Relaxed crystal structures

La3RuN5 (I4/mcm), relaxed in r2SCAN+rVV10:
{"group": "I4/mcm", "cell": {"a": 6.885, "c": 11.569}, "sites": [["La", "4a", 0, 0, 0.25], ["La", "8h", 0.6767, 0.1767, 0], ["Ru", "4b", 0, 0.5, 0.25], ["N", "4c", 0, 0, 0], ["N", "16l", 0.1472, 0.6472, 0.1511]]}

La2RuN3 (Immm), relaxed in r2SCAN+rVV10:
{"group": "Immm", "cell": {"a": 3.873, "b": 3.67, "c": 12.985}, "sites": [["La", "4i", 0, 0, 0.3521], ["Ru", "2a", 0, 0, 0], ["N", "4i", 0, 0, 0.1605], ["N", "2b", 0.5, 0, 0]]}

La2RuCN2 (Immm), relaxed in r2SCAN+rVV10:
{"group": "Immm", "cell": {"a": 3.885, "b": 3.654, "c": 13.189}, "sites": [["La", "4i", 0, 0, 0.3496], ["Ru", "2a", 0, 0, 0], ["N", "4i", 0, 0, 0.1605], ["C", "2b", 0.5, 0, 0]]}

La2RhCN2 (Immm), relaxed in r2SCAN+rVV10:
{"group": "Immm", "cell": {"a": 3.795, "b": 3.725, "c": 13.31}, "sites": [["La", "4i", 0, 0, 0.3469], ["Rh", "2a", 0, 0, 0], ["N", "4i", 0, 0, 0.1662], ["C", "2b", 0.5, 0, 0]]}

La4RuN5 (Immm), relaxed in r2SCAN+rVV10:
{"group": "Immm", "cell": {"a": 3.789, "b": 3.697, "c": 23.682}, "sites": [["La", "4i", 0, 0, 0.4168], ["La", "4i", 0, 0, 0.1942], ["Ru", "2a", 0, 0, 0], ["N", "4i", 0, 0, 0.0899], ["N", "4i", 0, 0, 0.3078], ["N", "2b", 0.5, 0, 0]]}

La3RuON4 (I4/mcm), relaxed in r2SCAN+rVV10:
{"group": "I4/mcm", "cell": {"a": 6.781, "c": 11.72}, "sites": [["La", "4a", 0, 0, 0.25], ["La", "8h", 0.6731, 0.1731, 0], ["Ru", "4b", 0, 0.5, 0.25], ["O", "4c", 0, 0, 0], ["N", "16l", 0.1471, 0.6471, 0.1455]]}

La3RuN5 (Pnma), relaxed in r2SCAN+rVV10:
{"group": "Pnma", "cell": {"a": 10.075, "b": 7.754, "c": 7.36}, "sites": [["La", "8d", 0.1845, 0.5088, 0.1181], ["La", "4c", 0.9758, 0.25, 0.3962], ["Ru", "4c", 0.0857, 0.25, 0.8056], ["N", "8d", 0.0566, 0.0532, 0.6783], ["N", "4c", 0.2684, 0.25, 0.8634], ["N", "4c", -0.0124, 0.25, 0.0113], ["N", "4c", 0.2076, 0.25, 0.2994]]}

La3RuN4S (Pnma), relaxed in r2SCAN:
{"group": "Pnma", "cell": {"a": 10.826, "b": 7.798, "c": 7.372}, "sites": [["La", "8d", 0.1456, 0.5157, 0.1049], ["La", "4c", 0.9464, 0.25, 0.421], ["Ru", "4c", 0.1052, 0.25, 0.7762], ["N", "8d", 0.0482, 0.0418, 0.698], ["N", "4c", 0.2703, 0.25, 0.8668], ["N", "4c", 0.017, 0.25, 0.0083], ["S", "4c", 0.223, 0.25, 0.3613]]}

La2RuOs3 (R-3m), relaxed in r2SCAN+rVV10:
{"group": "R-3m", "cell": {"a": 5.271, "c": 14.211}, "sites": [["La", "6c", 0, 0, 0.375], ["Ru", "3a", 0, 0, 0], ["Os", "9d", 0.5, 0, 0.5]]}

La3RuON4 (P4/mbm), relaxed in r2SCAN+rVV10:
{"group": "P4/mbm", "cell": {"a": 6.743, "c": 5.985}, "sites": [["La", "2a", 0, 0, 0], ["La", "4h", 0.1672, 0.6672, 0.5], ["Ru", "2d", 0, 0.5, 0], ["O", "2b", 0, 0, 0.5], ["N", "8k", 0.3574, 0.8574, 0.2241]]}

La2RuN3 (C2/c), relaxed in r2SCAN+rVV10:
{"group": "C2/c", "cell": {"a": 5.385, "b": 11.273, "c": 12.071, "beta": 85.69}, "sites": [["La", "8f", 0.7275, 0.7045, 0.1472], ["La", "8f", 0.739, 0.3954, 0.0668], ["Ru", "8f", 0.7106, 0.0052, 0.175], ["N", "8f", 0.7051, 0.1807, 0.1311], ["N", "8f", 0.7534, 0.9009, 0.0349], ["N", "4e", 0, 1.0071, 0.25], ["N", "4e", 0, 0.3813, 0.25]]}

La3RuN4F (I4/mcm), relaxed in r2SCAN+rVV10:
{"group": "I4/mcm", "cell": {"a": 6.738, "c": 11.83}, "sites": [["La", "4a", 0, 0, 0.25], ["La", "8h", 0.6674, 0.1674, 0], ["Ru", "4b", 0, 0.5, 0.25], ["F", "4c", 0, 0, 0], ["N", "16l", 0.1488, 0.6488, 0.1402]]}

La3RuN5 (P4/ncc), relaxed in r2SCAN+rVV10:
{"group": "P4/ncc", "origin": 2, "cell": {"a": 6.927, "c": 11.584}, "sites": [["La", "4c", 0.25, 0.25, 0.0072], ["La", "8f", 0.0698, 0.9302, 0.25], ["Ru", "4b", 0.75, 0.25, 0], ["N", "4c", 0.25, 0.25, 0.2141], ["N", "16g", 0.0843, 0.6273, 0.0997]]}

La6TiRu2N9 (Immm), relaxed in r2SCAN:
{"group": "Immm", "cell": {"a": 3.934, "b": 10.839, "c": 13.093}, "sites": [["La", "4i", 0, 0, 0.3561], ["La", "8l", 0, 0.3347, 0.3495], ["Ti", "2a", 0, 0, 0], ["Ru", "4g", 0, 0.3221, 0], ["N", "4i", 0, 0, 0.1586], ["N", "8l", 0, 0.3336, 0.1581], ["N", "2b", 0.5, 0, 0], ["N", "4h", 0, 0.1737, 0.5]]}
